Relaxed structures: Tl(0001) on S-ended Ti2SC(0001) (211 MAX structure)

The metal film is strained to fit the substrate, and the learned potential PET-MAD placed it. DFT then relaxed the substrate's upper half and the film's two nearest planes, with the rest of the film rigid.

The interface (18 C, 18 S, 36 Ti and 28 Tl atoms), relaxed in r2SCAN+rVV10:
100
Lattice="-4.7932 -8.302 0 9.5863 0 0 0 0 31.4389" pbc="T T F"
Ti -3.196 -7.379 5.5
Ti -0.001 -7.379 5.5
Ti 3.195 -7.379 5.5
Ti -1.598 -4.612 5.5
Ti 1.597 -4.612 5.5
Ti 4.793 -4.612 5.5
Ti 0 -1.845 5.5
Ti 3.195 -1.845 5.5
Ti 6.39 -1.845 5.5
C -3.195 -5.534 6.503
C 0 -5.534 6.503
C 3.195 -5.534 6.503
C -1.598 -2.767 6.503
C 1.598 -2.767 6.503
C 4.793 -2.767 6.503
C 0 0 6.503
C 3.195 0 6.503
C 6.391 0 6.503
Ti -1.598 -6.457 7.686
Ti 1.598 -6.457 7.686
Ti 4.793 -6.457 7.686
Ti 0 -3.69 7.686
Ti 3.196 -3.69 7.686
Ti 6.391 -3.69 7.686
Ti 1.598 -0.922 7.686
Ti 4.793 -0.922 7.686
Ti 7.989 -0.922 7.686
S -3.195 -7.38 9.363
S 0 -7.38 9.363
S 3.196 -7.38 9.363
S -1.598 -4.612 9.363
S 1.598 -4.612 9.363
S 4.793 -4.612 9.363
S 0 -1.845 9.363
S 3.195 -1.845 9.363
S 6.391 -1.845 9.363
Ti -1.598 -6.458 11.07
Ti 1.599 -6.46 11.07
Ti 4.793 -6.459 11.067
Ti 0 -3.691 11.072
Ti 3.195 -3.691 11.07
Ti 6.389 -3.691 11.07
Ti 1.599 -0.922 11.07
Ti 4.793 -0.923 11.066
Ti 7.989 -0.924 11.07
C -3.196 -5.535 12.169
C 0 -5.534 12.168
C 3.195 -5.537 12.168
C -1.597 -2.77 12.168
C 1.596 -2.769 12.168
C 4.791 -2.769 12.167
C 0.001 -0.002 12.169
C 3.196 0.001 12.167
C 6.392 -0.002 12.167
Ti -3.192 -7.375 13.365
Ti 0.002 -7.385 13.367
Ti 3.2 -7.388 13.365
Ti -1.6 -4.61 13.37
Ti 1.596 -4.618 13.37
Ti 4.785 -4.617 13.364
Ti 0.005 -1.848 13.37
Ti 3.199 -1.842 13.367
Ti 6.385 -1.846 13.366
S 1.605 -6.466 14.913
S 4.793 -6.461 14.916
S -1.585 -6.446 14.916
S 0.001 -3.693 14.917
S 3.178 -3.687 14.914
S 6.381 -3.693 14.913
S 1.601 -0.917 14.914
S 4.793 -0.923 14.899
S 7.993 -0.945 14.913
Tl 3.161 -7.738 17.413
Tl -2.907 -7.295 17.414
Tl 0.275 -5.778 17.446
Tl 4.551 -4.477 17.393
Tl 7.723 -2.973 17.431
Tl 1.616 -2.469 17.436
Tl 4.799 -0.99 17.77
Tl 2.72 -6.056 20.317
Tl 6.288 -4.988 20.294
Tl 0.014 -3.796 20.334
Tl 0.618 -0.321 20.29
Tl -0.725 -7.332 20.364
Tl 3.434 -2.652 20.364
Tl 6.894 -1.385 20.367
Tl 3.432 -8.149 22.881
Tl -2.731 -6.963 22.881
Tl 0.693 -5.777 22.881
Tl 4.116 -4.591 22.881
Tl 7.54 -3.405 22.881
Tl 1.377 -2.219 22.881
Tl 4.801 -1.033 22.881
Tl -0.677 -7.358 25.64
Tl 2.747 -6.172 25.64
Tl 6.171 -4.986 25.64
Tl 0.008 -3.8 25.64
Tl 3.432 -2.614 25.64
Tl 6.855 -1.428 25.64
Tl 0.693 -0.242 25.64

The substrate's slab alone (18 C, 18 S and 36 Ti atoms), relaxed in r2SCAN+rVV10:
72
Lattice="-4.7932 -8.302 0 9.5863 0 0 0 0 31.4389" pbc="T T F"
Ti -3.196 -7.379 5.5
Ti -0.001 -7.379 5.5
Ti 3.195 -7.379 5.5
Ti -1.598 -4.612 5.5
Ti 1.597 -4.612 5.5
Ti 4.793 -4.612 5.5
Ti 0 -1.845 5.5
Ti 3.195 -1.845 5.5
Ti 6.39 -1.845 5.5
C -3.195 -5.534 6.503
C 0 -5.534 6.503
C 3.195 -5.534 6.503
C -1.598 -2.767 6.503
C 1.598 -2.767 6.503
C 4.793 -2.767 6.503
C 0 0 6.503
C 3.195 0 6.503
C 6.391 0 6.503
Ti -1.598 -6.457 7.686
Ti 1.598 -6.457 7.686
Ti 4.793 -6.457 7.686
Ti 0 -3.69 7.686
Ti 3.196 -3.69 7.686
Ti 6.391 -3.69 7.686
Ti 1.598 -0.922 7.686
Ti 4.793 -0.922 7.686
Ti 7.989 -0.922 7.686
S -3.195 -7.38 9.363
S 0 -7.38 9.363
S 3.196 -7.38 9.363
S -1.598 -4.612 9.363
S 1.598 -4.612 9.363
S 4.793 -4.612 9.363
S 0 -1.845 9.363
S 3.195 -1.845 9.363
S 6.391 -1.845 9.363
Ti -1.598 -6.457 11.053
Ti 1.598 -6.457 11.053
Ti 4.793 -6.457 11.053
Ti 0 -3.69 11.053
Ti 3.195 -3.69 11.053
Ti 6.391 -3.69 11.053
Ti 1.598 -0.922 11.053
Ti 4.793 -0.922 11.053
Ti 7.989 -0.922 11.053
C -3.196 -5.535 12.146
C 0 -5.535 12.146
C 3.195 -5.535 12.146
C -1.598 -2.768 12.146
C 1.597 -2.768 12.146
C 4.793 -2.768 12.146
C 0 0 12.146
C 3.195 0 12.146
C 6.391 0 12.146
Ti -3.196 -7.38 13.4
Ti -0.001 -7.38 13.4
Ti 3.195 -7.38 13.4
Ti -1.599 -4.612 13.4
Ti 1.597 -4.612 13.4
Ti 4.792 -4.612 13.4
Ti -0.001 -1.845 13.4
Ti 3.195 -1.845 13.4
Ti 6.39 -1.845 13.4
S -1.598 -6.457 14.904
S 1.597 -6.457 14.904
S 4.793 -6.457 14.904
S 0 -3.69 14.904
S 3.195 -3.69 14.904
S 6.391 -3.69 14.904
S 1.597 -0.922 14.904
S 4.793 -0.922 14.904
S 7.988 -0.922 14.904

The strained film alone (28 Tl atoms), relaxed in r2SCAN+rVV10:
28
Lattice="-4.7932 -8.302 0 9.5863 0 0 0 0 31.4389" pbc="T T F"
Tl -2.68 -7.149 17.637
Tl 0.744 -5.963 17.637
Tl 4.168 -4.777 17.637
Tl -1.995 -3.591 17.637
Tl 1.429 -2.405 17.637
Tl 4.852 -1.219 17.637
Tl 8.276 -0.033 17.637
Tl -0.625 -7.542 20.232
Tl 2.799 -6.356 20.232
Tl 6.222 -5.17 20.232
Tl 0.06 -3.984 20.232
Tl 3.483 -2.798 20.232
Tl 6.907 -1.612 20.232
Tl 0.744 -0.426 20.232
Tl -2.68 -7.147 22.701
Tl 0.743 -5.961 22.701
Tl 4.167 -4.775 22.701
Tl -1.996 -3.589 22.701
Tl 1.428 -2.403 22.701
Tl 4.852 -1.217 22.701
Tl 8.276 -0.031 22.701
Tl -0.626 -7.542 25.459
Tl 2.798 -6.356 25.459
Tl 6.221 -5.17 25.459
Tl 0.059 -3.984 25.459
Tl 3.482 -2.798 25.459
Tl 6.906 -1.612 25.459
Tl 0.743 -0.426 25.459
